Relaxed structures: I41/amd Sn(100) on P42/mnm MoO2(100)

3 cells of Sn(100) on 4 of MoO2(100), with [010] along [01-1]; the film is strained by +0.2% and −4.9% in the plane and +2.1% along its normal. The learned potential PET-MAD placed the film on the substrate, for up to three pairs of terminations. DFT then relaxed up to 6 Å on each side of the interface, with the rest of the substrate held and the rest of the film rigid, and the same atoms of each slab alone.

The interface (Mo20O40Sn24), relaxed in r2SCAN+rVV10:
84
Lattice="2.7057 4.912 0 -8.1171 4.912 0 0 0 38.4" pbc="T T F"
O -6.77 5.083 7.571
O -4.064 5.083 7.571
O -1.359 5.083 7.571
O 1.347 5.083 7.571
Mo -0.004 0.019 8.911
Mo -5.415 4.931 8.911
Mo -2.71 4.931 8.911
Mo -0.004 4.931 8.911
O -4.06 3.776 9.783
O -1.354 3.776 9.783
O 1.351 3.776 9.783
O -4.06 8.688 9.783
O 0.001 1.397 10.154
O -5.411 6.309 10.154
O -2.705 6.309 10.154
O 0.001 6.309 10.154
Mo -1.354 2.443 11.327
Mo -6.765 7.355 11.327
Mo -4.059 7.355 11.327
Mo -1.354 7.355 11.327
O -5.412 3.531 12.331
O -2.707 3.531 12.331
O -0.001 3.531 12.331
O -5.412 8.443 12.331
O -1.353 1.068 12.652
O -6.764 5.98 12.652
O -4.058 5.98 12.652
O -1.353 5.98 12.652
Mo 0 0 13.743
Mo -5.411 4.912 13.743
Mo -2.706 4.912 13.743
Mo 0 4.912 13.743
O -1.328 3.827 14.803
O -4.075 3.858 14.794
O 1.336 3.858 14.794
O -4.033 8.739 14.803
O 0.01 1.345 15.11
O -2.696 6.257 15.109
O -5.411 6.349 15.194
O 0 6.349 15.195
Mo -1.224 2.436 16.202
Mo 1.215 2.504 16.165
Mo -3.93 7.348 16.202
Mo -1.491 7.415 16.165
O -2.67 3.491 17.194
O -5.375 8.404 17.194
O -5.426 3.626 17.29
O -0.013 3.628 17.288
O -6.818 6.066 17.607
O -1.409 6.065 17.607
O -1.339 1.077 17.731
O -4.045 5.988 17.73
Mo -2.588 4.796 18.533
Mo -5.293 9.71 18.533
Mo -5.6 4.934 18.641
Mo -0.191 4.934 18.642
O -1.354 3.618 19.647
O -4.06 8.535 19.651
O -4.024 4.388 19.81
O 1.388 4.384 19.808
Sn -6.656 6.311 21.586
Sn -1.3 6.323 21.575
Sn -1.275 3.011 21.705
Sn -4.008 7.945 21.715
Sn -3.96 4.58 21.985
Sn 1.416 4.609 21.977
Sn -1.176 6.231 24.552
Sn -6.771 6.351 24.556
Sn -1.351 3.097 24.831
Sn -3.891 7.895 24.823
Sn 1.532 4.591 24.936
Sn -4.056 4.745 24.938
Sn -1.138 2.926 27.837
Sn -3.844 4.563 27.837
Sn 1.324 4.748 27.83
Sn -6.55 6.2 27.837
Sn -1.382 6.385 27.83
Sn -4.088 8.022 27.83
Sn -1.362 3.105 30.826
Sn 1.56 4.563 30.815
Sn -4.068 4.742 30.826
Sn -1.145 6.2 30.815
Sn -6.774 6.38 30.826
Sn -3.851 7.838 30.815

The strained slab of I41/amd Sn(100) alone (Sn24), relaxed in r2SCAN+rVV10:
24
Lattice="2.7057 4.912 0 -8.1171 4.912 0 0 0 22.4" pbc="T T F"
Sn -1.278 2.98 6.802
Sn -3.983 4.617 6.801
Sn 1.45 4.59 6.788
Sn -1.256 6.228 6.792
Sn -6.689 6.255 6.804
Sn -3.962 7.865 6.79
Sn -1.262 2.96 9.696
Sn -3.968 4.597 9.694
Sn 1.432 4.612 9.685
Sn -6.673 6.235 9.697
Sn -1.273 6.249 9.687
Sn -3.979 7.886 9.686
Sn -1.146 2.874 12.69
Sn -3.852 4.512 12.69
Sn 1.316 4.696 12.683
Sn -6.558 6.149 12.69
Sn -1.39 6.334 12.683
Sn -4.096 7.971 12.683
Sn -1.37 3.054 15.679
Sn 1.552 4.512 15.668
Sn -4.076 4.691 15.679
Sn -1.153 6.149 15.668
Sn -6.782 6.328 15.679
Sn -3.859 7.786 15.668
